Relaxed surfaces of AsCu3 (I4/mmm)

Miller indices refer to the conventional cell with roughly a = 3.7 Å, c = 7.5 Å. A slab's termination, or an adsorbate's site, needn't be the most stable one. Unless it was free, the lattice is the bulk crystal's, which may come from another functional.

A (112) slab (4 As and 12 Cu atoms), relaxed in r2SCAN:
16
Lattice="4.5893 0 0 0 5.2114 0 0 0 20.5749" pbc="T T F"
As 1.555 2.606 7.005
Cu 1.527 0 7.053
Cu 3.777 1.288 7.136
Cu 3.777 3.924 7.136
As 4.562 0 9.214
Cu 2.271 1.328 9.204
Cu 0.053 2.606 9.205
Cu 2.271 3.883 9.204
Cu 3.057 0 11.37
Cu 0.838 1.277 11.371
As 3.137 2.606 11.361
Cu 0.838 3.934 11.371
Cu 3.922 1.318 13.439
Cu 3.922 3.894 13.439
Cu 1.583 2.606 13.522
As 1.555 0 13.57

A (112) slab with S added as an adsorbate (8 As, 24 Cu and 1 S atoms), relaxed in r2SCAN with the first 16 atoms held:
33
Lattice="4.5893 5.2114 0 -4.5893 5.2114 0 0 0 20.5749" pbc="T T F"
As 1.555 2.606 5.755
Cu -3.062 5.211 5.803
Cu 1.527 5.211 5.803
As 1.555 7.817 5.755
Cu -0.812 1.288 5.886
Cu -0.812 3.924 5.886
Cu -0.812 6.499 5.886
Cu -0.812 9.135 5.886
Cu 0.053 2.606 7.955
Cu -2.318 3.883 7.954
Cu 2.271 3.883 7.954
As -0.027 5.211 7.964
As 4.562 5.211 7.964
Cu -2.318 6.54 7.954
Cu 2.271 6.54 7.954
Cu 0.053 7.817 7.955
As -1.477 2.606 9.967
Cu 0.804 1.264 10.121
Cu 0.804 3.948 10.121
As -1.498 7.817 10.06
Cu -1.502 5.197 10.159
Cu 3.087 5.226 10.159
Cu 0.874 6.534 10.182
Cu 0.874 9.101 10.182
Cu 1.623 2.606 12.234
As -3.035 5.24 12.234
As 1.555 5.182 12.234
Cu -0.668 6.554 12.189
Cu -0.668 9.081 12.189
Cu -0.609 1.234 12.294
Cu -0.609 3.977 12.294
Cu 1.507 7.817 12.566
S -1.269 2.606 13.888

A (112) slab with S added as an adsorbate (8 As, 24 Cu and 1 S atoms), relaxed in r2SCAN with the first 16 atoms held:
33
Lattice="4.5893 5.2114 0 -4.5893 5.2114 0 0 0 20.5749" pbc="T T F"
As 1.555 2.606 5.755
Cu -3.062 5.211 5.803
Cu 1.527 5.211 5.803
As 1.555 7.817 5.755
Cu -0.812 1.288 5.886
Cu -0.812 3.924 5.886
Cu -0.812 6.499 5.886
Cu -0.812 9.135 5.886
Cu 0.053 2.606 7.955
Cu -2.318 3.883 7.954
Cu 2.271 3.883 7.954
As -0.027 5.211 7.964
As 4.562 5.211 7.964
Cu -2.318 6.54 7.954
Cu 2.271 6.54 7.954
Cu 0.053 7.817 7.955
As -1.442 2.606 10.024
Cu -1.522 5.183 10.125
Cu 3.067 5.24 10.125
Cu 0.811 6.498 10.074
Cu 0.811 9.136 10.074
Cu 0.815 1.274 10.187
Cu 0.815 3.938 10.187
As -1.588 7.817 10.165
As -3.044 5.12 12.231
As 1.545 5.303 12.231
Cu -0.673 6.558 12.164
Cu 1.555 7.817 12.213
Cu -0.673 9.076 12.164
Cu -0.796 1.192 12.298
Cu -0.796 4.019 12.298
Cu 1.613 2.606 12.437
S -0.137 2.606 13.852
